Relaxed crystal structures

Y6PdBr10 (P-1), relaxed in r2SCAN+rVV10:
{"group": "P-1", "cell": {"a": 7.212, "b": 9.058, "c": 9.062, "alpha": 108.74, "beta": 97.18, "gamma": 106.11}, "sites": [["Y", "2i", 0.0228, 0.6913, 0.901], ["Y", "2i", 0.1254, 0.0423, 0.7455], ["Y", "2i", 0.3743, 0.1436, 0.1847], ["Pd", "1a", 0, 0, 0], ["Br", "2i", 0.0899, 0.3711, 0.8206], ["Br", "2i", 0.2016, 0.7289, 0.6371], ["Br", "2i", 0.2672, 0.0842, 0.4645], ["Br", "2i", 0.373, 0.4701, 0.2781], ["Br", "2i", 0.4479, 0.8181, 0.088]]}

Y6PtBr10 (P-1), relaxed in r2SCAN+rVV10:
{"group": "P-1", "cell": {"a": 7.224, "b": 9.07, "c": 9.081, "alpha": 108.76, "beta": 97.13, "gamma": 106.18}, "sites": [["Y", "2i", 0.0223, 0.6917, 0.9008], ["Y", "2i", 0.1258, 0.0429, 0.746], ["Y", "2i", 0.3737, 0.1434, 0.1843], ["Pt", "1a", 0, 0, 0], ["Br", "2i", 0.0904, 0.3713, 0.8215], ["Br", "2i", 0.2015, 0.7295, 0.6376], ["Br", "2i", 0.2661, 0.0846, 0.4639], ["Br", "2i", 0.3727, 0.4698, 0.279], ["Br", "2i", 0.448, 0.8182, 0.0877]]}

PtSc6Br10 (P-1), relaxed in r2SCAN+rVV10:
{"group": "P-1", "cell": {"a": 6.805, "b": 8.606, "c": 8.641, "alpha": 107.66, "beta": 97.03, "gamma": 104.97}, "sites": [["Sc", "2i", 0.0264, 0.696, 0.9064], ["Sc", "2i", 0.1218, 0.0415, 0.7453], ["Sc", "2i", 0.3697, 0.1374, 0.1778], ["Pt", "1a", 0, 0, 0], ["Br", "2i", 0.0891, 0.3709, 0.8213], ["Br", "2i", 0.207, 0.7343, 0.645], ["Br", "2i", 0.2628, 0.0878, 0.4618], ["Br", "2i", 0.359, 0.4567, 0.2748], ["Br", "2i", 0.4531, 0.8187, 0.0912]]}

PtSc6Cl10 (P-1), relaxed in r2SCAN+rVV10:
{"group": "P-1", "cell": {"a": 6.53, "b": 8.248, "c": 8.279, "alpha": 108.32, "beta": 97.01, "gamma": 105.54}, "sites": [["Sc", "2i", 0.0247, 0.6838, 0.8981], ["Sc", "2i", 0.1322, 0.0473, 0.7402], ["Sc", "2i", 0.3819, 0.1472, 0.19], ["Pt", "1a", 0, 0, 0], ["Cl", "2i", 0.0905, 0.3702, 0.8267], ["Cl", "2i", 0.2026, 0.7353, 0.6435], ["Cl", "2i", 0.2582, 0.0841, 0.4586], ["Cl", "2i", 0.3611, 0.4597, 0.2764], ["Cl", "2i", 0.4513, 0.8224, 0.0858]]}

La6PtBr10 (P-1), relaxed in r2SCAN+rVV10:
{"group": "P-1", "cell": {"a": 7.822, "b": 9.89, "c": 9.337, "alpha": 119.73, "beta": 99.66, "gamma": 106.01}, "sites": [["La", "2i", -0.0025, 0.6549, 0.8417], ["La", "2i", 0.1265, 0.0414, 0.7514], ["La", "2i", 0.3925, 0.175, 0.2489], ["Pt", "1a", 0, 0, 0], ["Br", "2i", 0.1331, 0.3894, 0.8817], ["Br", "2i", 0.1602, 0.7015, 0.5753], ["Br", "2i", 0.2698, 0.0347, 0.4566], ["Br", "2i", 0.439, 0.5165, 0.3169], ["Br", "2i", 0.4436, 0.8312, 0.0467]]}

Lu6PtCl10 (P-1), relaxed in r2SCAN+rVV10:
{"group": "P-1", "cell": {"a": 6.849, "b": 8.564, "c": 8.584, "alpha": 109.4, "beta": 96.94, "gamma": 106.76}, "sites": [["Lu", "2i", 0.0163, 0.6818, 0.8919], ["Lu", "2i", 0.1346, 0.0488, 0.7448], ["Lu", "2i", 0.3801, 0.1502, 0.1938], ["Pt", "1a", 0, 0, 0], ["Cl", "2i", 0.0941, 0.3752, 0.8297], ["Cl", "2i", 0.2036, 0.7321, 0.639], ["Cl", "2i", 0.2576, 0.0791, 0.4619], ["Cl", "2i", 0.375, 0.4721, 0.283], ["Cl", "2i", 0.4461, 0.8222, 0.0833]]}

NiSc6Cl10 (P-1), relaxed in r2SCAN+rVV10:
{"group": "P-1", "cell": {"a": 6.483, "b": 8.14, "c": 8.168, "alpha": 108.09, "beta": 97.06, "gamma": 105.39}, "sites": [["Sc", "2i", 0.0288, 0.6955, 0.9042], ["Sc", "2i", 0.1263, 0.0456, 0.7479], ["Sc", "2i", 0.3681, 0.1393, 0.1826], ["Ni", "1a", 0, 0, 0], ["Cl", "2i", 0.0887, 0.3702, 0.8246], ["Cl", "2i", 0.2083, 0.7379, 0.6469], ["Cl", "2i", 0.2577, 0.0859, 0.46], ["Cl", "2i", 0.356, 0.4566, 0.2747], ["Cl", "2i", 0.4523, 0.8207, 0.0872]]}

PtSc6Cl10 (C2/m), relaxed in r2SCAN+rVV10:
{"group": "C2/m", "cell": {"a": 19.133, "b": 3.584, "c": 11.4, "beta": 94.1}, "sites": [["Pt", "2a", 0, 0, 0], ["Sc", "4i", 0.4078, 0, 0.0646], ["Sc", "4i", 0.0442, 0, 0.2163], ["Sc", "4i", 0.6953, 0, 0.4236], ["Cl", "4i", 0.8173, 0, 0.0926], ["Cl", "4i", 0.6417, 0, 0.1981], ["Cl", "4i", 0.4608, 0, 0.2865], ["Cl", "4i", 0.2795, 0, 0.3529], ["Cl", "4i", 0.099, 0, 0.4433]]}

PtSc6Cl10 (P-1), relaxed in r2SCAN+rVV10:
{"group": "P-1", "cell": {"a": 6.588, "b": 6.718, "c": 9.281, "alpha": 91.92, "beta": 96, "gamma": 79.94}, "sites": [["Pt", "1a", 0, 0, 0], ["Sc", "2i", 0.0817, 0.2859, 0.8543], ["Sc", "2i", 0.1521, 0.1101, 0.2594], ["Sc", "2i", 0.3324, 0.791, 0.9387], ["Cl", "2i", 0.0959, 0.8073, 0.3789], ["Cl", "2i", 0.1693, 0.6083, 0.7221], ["Cl", "2i", 0.2774, 0.4654, 0.0773], ["Cl", "2i", 0.3723, 0.2727, 0.4224], ["Cl", "2i", 0.4578, 0.0997, 0.8216]]}
